Relaxed structures from a DFT study of the reaction Si-O + NH3 → Si-NH2 + H-O of one molecule with one Si-O bond in organosilicate glass (SiCOH) with CH2 as a quarter of its bridges (modelled as Si32C16O48H32)

They can include metastable forms, forms that only their symmetry keeps from distorting, and reference structures, such as a clean host or a free molecule. Many lattices were held, and may come from another functional. Learned potentials proposed many of the starting structures, and made any amorphous part.

A cell of the film with the gas or its products, at a minimum along the reaction's path (16 C, 35 H, 1 N, 48 O and 32 Si atoms), relaxed in r2SCAN+rVV10:
132
Lattice="11.8382 0.1619 0.2626 0.1612 11.999 0.07 0.2624 0.0721 12.0268" pbc="T T T"
H 0.369 11.942 0.111
C 9.631 9.982 0.274
O 7.149 6.457 0.376
O 7.928 4.007 0.464
N 9.754 7.342 0.523
H 9.508 11.004 0.646
O 4.741 1.336 0.806
H 1.496 0.79 0.917
H 10.055 6.443 0.87
O 2.808 9.822 0.989
H 7.446 11.646 0.977
H 3.89 3.606 1.375
Si 7.566 5.299 1.425
Si 9.135 8.641 1.497
Si 6.177 9.649 1.525
H 7.19 2.553 1.727
O 7.507 8.728 1.759
C 6.786 11.372 1.809
Si 5.597 0.853 2.12
H 0.851 4.493 2.12
H 9.905 5.071 2.194
O 6.244 5.057 2.304
C 3.842 3.842 2.443
H 3.628 4.923 2.505
H 2.829 7.166 2.479
O 4.935 9.325 2.54
Si 3.308 9.512 2.492
C 6.602 2.29 2.612
C 8.977 5.396 2.695
H 1.38 8.129 2.735
H 7.449 11.274 2.686
O 2.228 1.433 2.991
Si 5.592 3.779 3.108
C 0.837 3.939 3.069
C 2.426 8.015 3.051
C 9.761 8.427 3.246
Si 2.441 3.041 3.312
H 11.849 3.381 3.273
H 8.73 4.521 3.324
H 10.827 8.672 3.335
O 4.63 0.504 3.401
H 7.308 2.028 3.403
O 2.813 10.774 3.388
Si 3.067 0.263 3.786
Si 9.579 6.681 3.944
H 9.215 9.124 3.897
O 11.087 6.217 4.382
Si 0.5 5.089 4.474
O 1.796 6.005 4.823
Si 2.438 7.494 4.807
O 2.854 3.147 4.895
C 5.812 4.112 4.939
H 6.737 0.821 5.027
H 6.751 4.692 4.961
H 5.027 4.809 5.272
O 8.701 6.629 5.332
O 3.976 7.454 5.338
H 8.094 1.878 5.461
C 2.726 0.433 5.575
H 1.67 0.166 5.714
C 7.168 1.42 5.84
O 0.188 4.203 5.809
O 1.596 8.475 5.792
H 9.031 10.782 5.779
O 6.483 7.677 6.085
Si 3.03 2.142 6.166
H 3.464 11.688 6.193
Si 6.015 2.823 6.268
Si 4.956 7.957 6.509
Si 7.902 7.136 6.645
O 4.538 2.289 6.747
O 4.759 9.526 6.841
C 9.16 11.09 6.829
H 10.034 11.765 6.827
Si 7.571 0.23 7.195
O 1.916 2.673 7.233
Si 0.902 3.936 7.234
Si 0.93 8.847 7.215
O 11.17 9.065 7.255
O 8.673 8.34 7.404
O 6.732 3.514 7.56
O 6.334 11.454 7.553
O 1.756 5.24 7.708
O 7.638 5.97 7.743
Si 9.697 9.558 7.737
O 1.433 10.324 7.674
O 4.602 7.173 7.863
Si 5.152 10.516 8.073
O 1.332 7.743 8.346
O 3.804 11.332 8.421
O 7.996 1.029 8.556
O 11.557 3.829 8.577
Si 6.949 4.74 8.563
Si 2.264 11.034 8.887
Si 1.688 6.271 8.964
O 1.482 0.489 9.224
O 5.499 5.134 9.184
Si 4.672 6.508 9.323
O 5.676 9.749 9.386
O 9.839 9.822 9.351
H 3.748 2.431 9.494
O 7.881 4.308 9.801
O 3.124 6.284 9.75
Si 7.612 0.899 10.114
Si 11.653 4.071 10.189
C 0.414 5.662 10.164
H 2.877 9.05 10.201
H 11.331 6.4 10.253
O 6.043 1.125 10.376
O 5.441 7.43 10.402
C 2.233 9.925 10.35
Si 1.743 1.469 10.537
C 3.448 2.214 10.529
H 1.213 9.555 10.51
O 0.708 2.725 10.561
Si 6.191 8.842 10.619
O 7.825 8.779 10.576
Si 8.927 9.992 10.69
O 8.129 11.401 10.671
O 10.21 3.978 10.889
O 8.458 1.988 10.96
Si 8.655 3.601 11.024
H 3.415 3.177 11.053
H 0.731 5.861 11.195
Si 4.688 1.08 11.267
O 4.253 11.568 11.328
H 10.569 7.673 11.742
Si 2.824 10.906 11.783
C 1.516 0.345 12.007
H 8.159 6.959 11.953
O 5.839 9.447 12.064
H 10.966 9.925 12.101

A cell of the film after the reaction (16 C, 35 H, 1 N, 48 O and 32 Si atoms), relaxed in r2SCAN+rVV10:
132
Lattice="11.8382 0.1619 0.2626 0.1612 11.999 0.07 0.2624 0.0721 12.0268" pbc="T T T"
H 0.187 0.045 0.017
O 7.925 4.203 0.378
O 6.661 6.503 0.444
H 9.931 6.444 0.464
N 8.992 6.841 0.531
H 5.732 6.344 0.648
H 9.928 10.562 0.616
O 4.818 1.372 0.802
H 1.492 0.837 0.925
O 2.704 9.8 0.965
H 7.553 11.621 1.071
H 4.005 3.699 1.397
Si 7.656 5.507 1.38
Si 8.958 8.41 1.416
Si 6.142 9.704 1.53
H 7.24 2.627 1.706
O 7.422 8.732 1.836
C 6.821 11.387 1.855
Si 5.663 0.902 2.128
H 0.966 4.635 2.146
H 9.933 5.008 2.2
O 6.401 5.118 2.403
C 3.959 3.927 2.469
H 3.754 5.01 2.544
H 2.726 7.233 2.461
O 4.87 9.376 2.494
Si 3.245 9.565 2.469
C 6.684 2.334 2.605
C 9.016 5.299 2.742
H 1.316 8.219 2.819
H 10.963 8.261 2.824
H 7.412 11.247 2.777
H 0.115 3.309 2.944
O 2.305 1.534 2.952
C 9.881 8.205 3.008
Si 5.718 3.844 3.14
C 0.932 4.032 3.063
C 2.376 8.077 3.072
Si 2.536 3.132 3.309
H 8.734 4.405 3.319
O 2.797 10.873 3.315
O 4.677 0.548 3.397
H 7.423 2.068 3.365
H 9.641 9.07 3.642
Si 3.101 0.337 3.747
Si 9.617 6.585 3.933
Si 0.555 5.107 4.513
O 11.104 6.2 4.499
Si 2.462 7.542 4.818
O 2.918 3.199 4.903
O 1.828 6.054 4.874
H 6.858 0.899 5.016
C 5.887 4.138 4.986
H 6.825 4.719 5.03
H 5.092 4.832 5.301
O 8.675 6.708 5.269
O 4.017 7.513 5.295
C 2.724 0.483 5.533
H 8.189 1.946 5.542
H 1.654 0.258 5.637
H 8.907 10.714 5.72
O 0.268 4.17 5.816
O 1.659 8.544 5.809
C 7.252 1.47 5.867
O 6.504 7.83 6.08
Si 3.08 2.17 6.156
H 3.416 11.703 6.15
Si 6.066 2.837 6.294
Si 4.962 8.017 6.495
Si 7.898 7.188 6.596
H 10.008 11.719 6.642
O 4.593 2.261 6.728
C 9.132 11.057 6.742
O 4.683 9.561 6.88
Si 7.591 0.222 7.182
Si 0.955 8.911 7.21
O 11.202 9.107 7.206
O 2.007 2.711 7.261
Si 0.963 3.948 7.255
O 8.726 8.314 7.408
O 6.322 11.479 7.473
O 6.724 3.5 7.636
O 7.58 5.989 7.638
O 1.769 5.286 7.717
Si 9.718 9.569 7.679
O 1.431 10.398 7.667
O 4.628 7.158 7.809
Si 5.132 10.59 8.058
O 1.34 7.802 8.345
O 3.801 11.431 8.418
Si 6.964 4.79 8.547
O 8.04 0.925 8.589
O 11.617 3.842 8.596
Si 2.259 11.116 8.877
Si 1.69 6.328 8.961
O 1.478 0.566 9.231
O 5.54 5.196 9.227
Si 4.677 6.554 9.296
O 9.853 9.869 9.282
O 5.677 9.862 9.385
H 3.826 2.375 9.469
O 7.989 4.442 9.735
O 3.132 6.331 9.734
Si 7.676 0.874 10.157
Si 11.695 4.118 10.202
C 0.42 5.726 10.174
H 2.861 9.118 10.179
H 11.346 6.489 10.296
C 2.216 9.992 10.325
O 6.088 0.958 10.394
O 5.388 7.532 10.363
Si 1.793 1.531 10.546
C 3.531 2.201 10.514
O 7.813 8.822 10.479
H 1.191 9.622 10.458
O 0.816 2.833 10.59
Si 6.187 8.915 10.586
Si 8.982 9.962 10.646
O 8.352 11.448 10.82
O 8.396 2.094 10.937
O 10.255 3.967 10.893
H 3.538 3.181 11.009
Si 8.671 3.696 10.994
H 0.775 5.908 11.197
Si 4.735 1.049 11.286
O 4.236 11.568 11.413
H 8.893 7.052 11.609
Si 2.776 10.937 11.789
H 10.94 9.212 11.931
C 1.509 0.405 12.008
O 5.883 9.514 12.043
C 9.968 9.658 12.194
